Relaxed structures from a DFT study of an O vacancy near the interface of amorphous HfO2 on amorphous In3GaZn2O8

They can include metastable forms and reference structures, such as a clean host or a free molecule. Learned potentials proposed many of the starting structures, and made any amorphous part.

A periodic cell (Ga20Hf80In60O319Zn40), relaxed in HSE06:
519
Lattice="11 11 0 -11 11 0 0 0 26.6804" pbc="T T T"
O 4.366 5.745 0.34
In 1.726 9.229 0.277
O 4.335 16.79 0.323
In 1.697 20.281 0.262
O -5.94 11.028 0.514
O 5.046 11.011 0.543
O 3.467 8.249 0.73
O -7.549 8.304 0.713
Ga 0.844 4.102 0.758
O -0.57 5.361 0.842
Ga 0.852 15.097 0.758
O -0.472 16.419 0.923
In -1.331 1.827 0.965
In -1.327 12.836 0.962
Zn -5.898 12.919 0.974
O 0.354 7.819 1.131
Zn 5.087 12.876 1.107
O 0.364 18.851 1.145
O -3.986 5.311 1.436
Zn -4.095 7.422 1.415
Zn 6.891 7.376 1.433
O -3.48 9.631 1.391
O -3.955 16.281 1.433
O 7.446 9.677 1.481
O -2.152 7.345 1.565
O -2.16 18.349 1.571
In -1.355 9.388 1.78
In -1.377 20.398 1.802
O 0.6 2.601 1.911
O 1.871 5.178 1.888
In -6.192 9.521 1.941
O 0.715 10.232 1.899
O -10.247 10.274 1.927
In -9.029 12.002 1.929
In 1.923 11.956 1.911
O 0.623 13.611 1.927
In 4.832 9.489 1.969
O 1.947 16.104 1.969
In 3.625 6.415 2.143
Zn -3.731 11.408 2.127
In 3.666 17.534 2.105
In -2.108 5.281 2.342
Zn 7.22 11.41 2.32
O -7.397 13.247 2.27
Ga 0.728 6.52 2.423
O 3.571 13.17 2.435
Zn -5.052 15.124 2.449
In -2.088 16.277 2.365
Ga 0.739 17.505 2.407
O -1.748 11.421 2.481
O 9.249 11.42 2.483
O -4.603 13.249 2.52
O 6.446 13.287 2.526
Zn 5.932 15.135 2.458
O -5.621 7.637 2.744
O -1.814 3.228 2.791
O 5.352 7.588 2.75
O -1.829 14.211 2.788
O 3.114 10.427 2.924
O -7.814 10.533 2.998
O 2.132 18.418 3.25
O 2.121 7.4 3.286
Zn 3.024 14.83 3.278
O -5.091 10.627 3.409
O 4.645 5.011 3.506
O 4.603 16.056 3.461
O -0.523 6.001 3.648
O 5.758 10.697 3.55
Zn -6.388 12.028 3.556
In 1.527 9.287 3.71
O -0.493 17.005 3.657
In 1.574 20.325 3.682
Zn 3.372 3.486 3.799
Zn 4.211 11.854 3.849
O -0.755 9.113 3.888
O -0.752 20.13 3.883
In 0.038 3.416 3.993
Zn -3.239 13.388 3.962
Zn 7.782 13.461 3.97
In 0.01 14.366 4.023
O -3.11 5.66 4.247
O 0.62 12.299 4.341
O -3.079 16.652 4.252
O 0.665 1.35 4.379
In -1.102 11.124 4.538
In 9.946 11.156 4.514
In -5.242 6.609 4.664
In 5.759 6.599 4.662
In -1.804 7.418 4.667
In -1.775 18.415 4.658
O 1.851 4.084 4.761
O 1.855 15.052 4.758
O -3.763 8.127 4.927
O 7.26 8.115 4.873
O 7.999 11.692 4.939
O -3.027 11.672 4.99
O -6.701 13.152 5.059
In -4.445 9.979 5.309
In 6.619 9.954 5.327
O 3.437 12.325 5.502
O -1.178 3.723 5.649
O 3.813 6.956 5.68
O -9.238 9.318 5.737
O -3.891 14.086 5.672
O 7.073 14.119 5.68
O -1.17 14.723 5.666
O 3.842 18.018 5.692
O 1.825 9.344 5.763
Ga -2.905 4.679 5.856
Ga -2.909 15.655 5.853
O -6.455 10.023 6.09
In 2.548 5.357 6.232
In 2.605 16.342 6.203
O 4.726 9.742 6.338
In -9.513 12.056 6.314
In 1.495 12.089 6.265
O -4.714 16.474 6.314
O -4.698 5.529 6.353
Ga -6.972 11.846 6.415
Ga 3.336 8.51 6.527
Ga -7.658 8.62 6.468
O -0.388 11.002 6.543
Zn -5.666 14.533 6.511
O -1.119 7.905 6.556
O 10.588 11.043 6.551
O -1.134 18.919 6.553
Ga 4.238 11.439 6.914
In 7.608 12.445 6.941
Zn 5.501 14.628 6.869
Zn 0.289 9.154 6.99
In -3.504 12.434 7.004
Zn 0.255 20.172 6.982
O -3.691 10.363 7.217
O 7.417 10.384 7.211
O 3.81 4.276 7.415
O -5.594 12.587 7.384
O 5.549 12.606 7.398
O -2.217 5.31 7.479
O 0.992 5.501 7.534
O 3.828 15.318 7.478
O -2.223 16.303 7.474
O 1.023 16.528 7.484
In -0.456 3.966 7.681
In -0.432 14.974 7.673
Ga -1.891 7.051 7.949
O 2.72 11.298 7.922
O 0.807 13.232 7.926
Ga -1.867 18.036 7.943
O 0.811 2.19 8.015
O -1.95 2.328 8.074
O -1.992 13.283 8.094
Zn -4.598 16.975 8.141
Zn -4.656 6.066 8.173
O 2.795 8.11 8.249
O -8.184 8.215 8.199
In -0.742 11.563 8.564
In 10.252 11.587 8.602
O 7.516 7.542 8.728
O -3.5 7.571 8.749
O -4.675 15.062 8.823
O 6.313 15.098 8.819
O 0.462 9.758 8.88
O 0.511 20.815 8.852
Zn 1.448 6.716 9.015
Zn 1.487 17.733 8.959
In -4.038 9.708 9.107
In 7.012 9.651 9.079
O -0.634 7.021 9.301
Zn -5.745 12.25 9.316
O -0.59 18.03 9.279
In 4.313 4.452 9.435
Zn 5.411 12.332 9.415
Zn 2.108 12.92 9.355
Zn 1.97 2.107 9.524
In 2.602 9.784 9.525
In 4.282 15.476 9.529
O -6.19 10.347 9.633
O 5.003 10.399 9.575
In -8.405 9.665 9.691
O -1.992 10.019 9.727
O 9.035 10.039 9.723
O -3.848 12.115 9.685
O 7.28 12.257 9.727
In -3.015 14.341 9.734
In -3.002 3.368 9.758
O -0.979 4.223 9.817
O 5.257 6.409 9.792
O -0.984 15.231 9.782
O -5.753 6.429 9.852
O -7.102 13.471 9.886
O 3.965 13.465 9.88
O 2.664 5.603 10.243
O 2.647 16.671 10.25
Ga -0.511 19.809 10.246
Ga -0.523 8.795 10.262
O -0.626 12.178 10.52
O -0.617 1.214 10.557
O 1.303 7.987 10.71
O 2.297 11.439 10.746
O -8.73 11.455 10.655
O 1.33 19.054 10.68
Ga -1.218 5.903 10.788
Ga -1.211 16.902 10.769
In 6.983 7.037 10.954
In -3.998 7.069 10.972
In 3.773 7.153 11.096
O -4.423 9.084 11.133
O 6.628 9.057 11.142
O -3.008 5.271 11.172
In -2.546 11.559 11.219
O 1.618 13.95 11.171
O -2.993 16.271 11.171
In 3.796 18.131 11.222
O 1.588 2.943 11.282
O -1.868 7.664 11.347
In 8.484 11.586 11.266
O -1.84 18.667 11.305
O 3.557 9.118 11.516
Ga 5.145 10.116 11.534
Ga -5.894 10.123 11.585
In -0.427 14.012 11.561
In -0.459 3.04 11.656
O -7.482 9.102 11.675
O -2.545 13.683 11.722
O -2.545 2.709 11.79
Zn 0.727 11.382 11.839
Zn -10.253 11.4 11.858
In -7.423 12.928 11.944
In 3.547 12.912 11.914
In 2.022 4.785 12.125
O -0.195 9.672 12.079
O 4.022 15.066 12.114
In 2.005 15.763 12.093
O -0.185 20.678 12.075
O 4.003 4.03 12.178
O -0.141 5.235 12.179
O -5.6 11.875 12.244
O 5.409 11.875 12.215
O -0.142 16.218 12.156
O 5.391 6.731 12.527
O -5.565 6.727 12.579
In 1.327 8.31 12.778
In 1.326 19.319 12.788
Zn -2.984 4.236 12.918
Zn -2.97 15.203 12.891
O -2.953 10.694 13.017
O 8.045 10.677 13.027
In -1.868 8.803 13.102
O 2.597 17.582 13.149
In -1.883 19.784 13.069
O -0.208 1.505 13.181
O 2.59 6.584 13.178
O -0.186 12.529 13.151
Ga 4.963 5.09 13.281
Ga 4.957 16.075 13.293
O -8.428 11.967 13.521
O 2.614 12.012 13.562
O -5.794 9.848 13.685
O 5.191 9.85 13.656
O -4.615 15.088 13.801
O 6.373 15.077 13.817
O -0.304 18.479 13.838
O -0.298 7.495 13.866
O 1.23 14.934 13.949
O 1.207 3.927 13.968
Zn -5.119 8.041 14.007
Zn 5.864 8.041 13.96
O 7.725 7.737 14.089
O -3.259 7.768 14.131
Hf -4.636 11.411 14.225
Hf 6.349 11.41 14.213
Zn -7.635 10.359 14.333
Zn 3.366 10.371 14.331
O -1.807 4.591 14.42
Hf -0.032 5.586 14.385
O -1.809 15.576 14.402
Hf -0.04 16.569 14.365
O 2.234 8.769 14.646
Hf 1.18 2.024 14.691
Zn -1.211 11.745 14.696
Zn 9.785 11.718 14.728
Hf 1.191 13.034 14.683
O 2.228 19.754 14.664
O 4.322 5.308 15.021
O 4.308 16.3 15.024
O -5.795 12.92 15.098
O 5.209 12.923 15.105
Hf 3.133 7.002 15.348
O -10.506 10.943 15.398
O 0.491 10.956 15.383
O -2.918 11.449 15.391
O 8.063 11.454 15.392
Hf 3.13 17.998 15.366
Zn -2.707 6.724 15.591
Zn -2.72 17.722 15.569
O -0.555 2.431 15.679
O -6.108 7.977 15.687
O 4.898 7.978 15.662
O -0.555 13.446 15.665
O 1.485 5.918 15.826
Hf -5.179 14.896 15.775
Hf 5.821 14.896 15.793
O 1.473 16.919 15.811
O -5.128 10.766 16.191
O 5.851 10.758 16.176
O -8.536 13.372 16.225
O 2.458 13.378 16.231
O -1.003 16.947 16.24
O -0.992 5.952 16.258
O -7.877 10.716 16.284
O 3.113 10.721 16.286
Hf -1.741 3.865 16.442
O -4.049 5.454 16.392
O -3.517 13.804 16.387
O 7.485 13.812 16.397
Hf -1.749 14.866 16.435
O -4.04 16.444 16.386
Hf -9.626 9.735 16.684
Hf 1.366 9.745 16.675
Hf -6.655 12.208 16.853
Hf 4.34 12.207 16.852
O -3.357 7.937 17.082
O 7.645 7.939 17.063
Hf -5.184 8.936 17.213
Hf 5.814 8.933 17.195
O 2.488 7.839 17.262
Hf -3.211 11.92 17.322
Hf 7.787 11.924 17.324
O -6.338 14.39 17.342
O 4.653 14.391 17.349
O 2.489 18.824 17.268
O -0.203 8.295 17.386
O -0.202 19.289 17.38
O 0.144 4.119 17.597
O 0.142 15.123 17.595
Hf 0.64 17.41 17.641
Hf 0.653 6.423 17.652
O -1.527 10.692 17.674
O 9.474 10.694 17.668
Hf 2.023 3.32 17.907
Hf 2.024 14.319 17.913
O -1.752 2.087 18.248
O -2.359 4.664 18.218
O -1.752 13.088 18.245
O -2.36 15.663 18.217
O -5.051 12.274 18.327
O 5.948 12.273 18.325
Hf -3.914 17.027 18.35
Hf -1.956 19.817 18.343
Hf -3.912 6.027 18.359
O -5.686 7.397 18.442
O 5.312 7.394 18.426
Hf -1.954 8.815 18.354
O -6.502 9.903 18.528
O 4.5 9.9 18.52
O -3.775 10.029 18.527
O 7.224 10.029 18.515
O -9.706 10.678 18.474
O 1.288 10.683 18.472
O 2.187 5.187 18.708
O -7.635 12.889 18.677
O 3.364 12.886 18.681
O 2.181 16.192 18.706
O 0.903 2.143 19.122
O 0.9 13.146 19.125
Hf -0.509 0.576 19.23
Hf -0.51 11.577 19.232
O -5.017 15.814 19.323
O 5.978 15.811 19.322
Hf -0.939 3.688 19.437
Hf -7.374 8.154 19.403
Hf 3.626 8.154 19.392
Hf -5.753 14 19.448
Hf -0.942 14.689 19.436
O -0.305 5.886 19.508
O -2.642 7.194 19.508
Hf 5.246 13.997 19.455
O -0.31 16.89 19.506
O -2.649 18.199 19.499
O 1.514 7.73 19.748
O 1.515 18.736 19.758
O -0.976 9.501 20.004
Hf -5.1 10.703 20.036
Hf 5.898 10.697 20.029
O -0.975 20.501 19.993
Hf -8.497 11.684 20.091
Hf 2.503 11.682 20.094
O -4.169 13.452 20.515
O 6.83 13.455 20.521
Hf 1.54 5.791 20.638
O 3.634 6.566 20.649
Hf 1.533 16.794 20.636
O -1.159 1.953 20.704
O -2.278 4.507 20.73
O -8.276 9.725 20.747
O 2.723 9.723 20.739
O -6.478 12.045 20.723
O 4.522 12.037 20.728
O -1.16 12.954 20.706
O -2.275 15.512 20.735
O 3.63 17.564 20.658
O -5.925 9.033 20.907
O 5.073 9.032 20.902
O 0.496 4.004 21.033
O -10.356 11.196 21.001
O 0.644 11.197 21.003
O 0.496 15.003 21.031
Hf -1.686 6.346 21.147
O -6.697 14.695 21.146
Hf -1.696 17.355 21.143
Hf 0.717 9.083 21.193
O 4.298 14.689 21.152
Hf 0.711 20.087 21.194
O -3.669 10.642 21.381
O 7.324 10.641 21.379
O -8.691 12.931 21.716
O 2.311 12.929 21.721
O 0.119 6.994 21.881
O 0.11 17.991 21.88
Hf -3.505 14.498 22.001
Hf 7.499 14.498 22.008
Hf 0.328 2.154 22.082
O -2.935 7.618 22.104
Hf 0.33 13.155 22.079
O -2.952 18.623 22.101
Hf 4.401 5.503 22.226
Hf 4.389 16.49 22.232
O -4.593 5.213 22.381
O -4.582 16.217 22.388
O 2.269 5.653 22.535
O 2.257 16.645 22.535
Hf -7.092 9.143 22.598
Hf 3.917 9.141 22.602
Hf -2.775 9.536 22.666
Hf 8.211 9.536 22.671
Hf 4.165 13.148 22.659
Hf -6.837 13.159 22.65
O 1.978 8.571 22.818
O -0.76 9.414 22.802
O 1.967 19.57 22.823
O -0.773 20.408 22.795
O -2.151 5.352 23.078
O -6.779 11.04 23.11
O 4.222 11.037 23.127
O -2.138 16.373 23.083
O -2.093 2.618 23.284
O -6.197 7.372 23.268
O 4.808 7.376 23.26
O -4.796 13.37 23.258
O 6.203 13.368 23.266
O -2.102 13.625 23.284
O 4.039 4.06 23.626
O 4.036 15.047 23.637
O 0.597 0.686 23.72
O 0.608 11.693 23.721
O 0.441 3.258 23.81
Hf -3.744 6.589 23.788
Hf 1.366 6.881 23.83
O 0.436 14.26 23.816
Hf -3.736 17.603 23.799
Hf 1.35 17.876 23.825
O -3.733 8.655 24.241
O 8.623 10.923 24.249
O 7.279 8.661 24.268
O -2.377 10.922 24.261
O -7.778 12.83 24.549
Hf -1.267 15.221 24.546
Hf -1.263 4.209 24.553
O 3.22 12.825 24.564
Hf -0.466 10.25 24.693
Hf -3.465 12.724 24.688
Hf 7.548 12.713 24.687
Hf -0.485 21.255 24.688
O -7.244 9.208 24.833
O -0.071 5.928 24.881
O 3.769 9.201 24.855
O -4.849 11.209 24.938
O -0.067 16.925 24.912
O -5.25 5.801 24.998
O 5.765 5.827 25.002
O 2.825 6.305 25.049
O 6.146 11.211 24.961
O 2.809 17.314 25.04
O 0.636 8.522 25.238
Hf -6.857 11.121 25.249
O 0.594 19.514 25.244
Hf 1.183 1.902 25.263
Hf 4.139 11.118 25.273
Hf 1.183 12.915 25.258
O -2.952 3.523 25.483
O -2.608 6.278 25.47
O -2.93 14.522 25.494
O -2.589 17.274 25.487
Hf 3.853 4.34 25.594
Hf -6.511 7.399 25.582
Hf 4.495 7.394 25.623
Hf 3.871 15.342 25.607
Hf -3.677 9.876 26.035
Hf 7.305 9.905 26.095
O -0.124 0.551 26.201
O -0.388 3.1 26.191
O -1.676 9.138 26.163
O -0.144 11.589 26.192
O -0.381 14.144 26.216
O -1.698 20.16 26.218
O 2.168 3.515 26.27
Zn -4.223 4.706 26.309
O -5.665 14.182 26.274
O 2.182 14.52 26.289
Zn -4.217 15.715 26.292
Hf -0.987 7.092 26.357
O 5.28 14.19 26.409
Hf -0.98 18.121 26.367
O -4.965 8.319 26.539
O -8.598 11.307 26.492
O 2.387 11.296 26.506
O 6.051 8.313 26.576
O 7.976 11.975 26.634
O -3.051 11.988 26.661
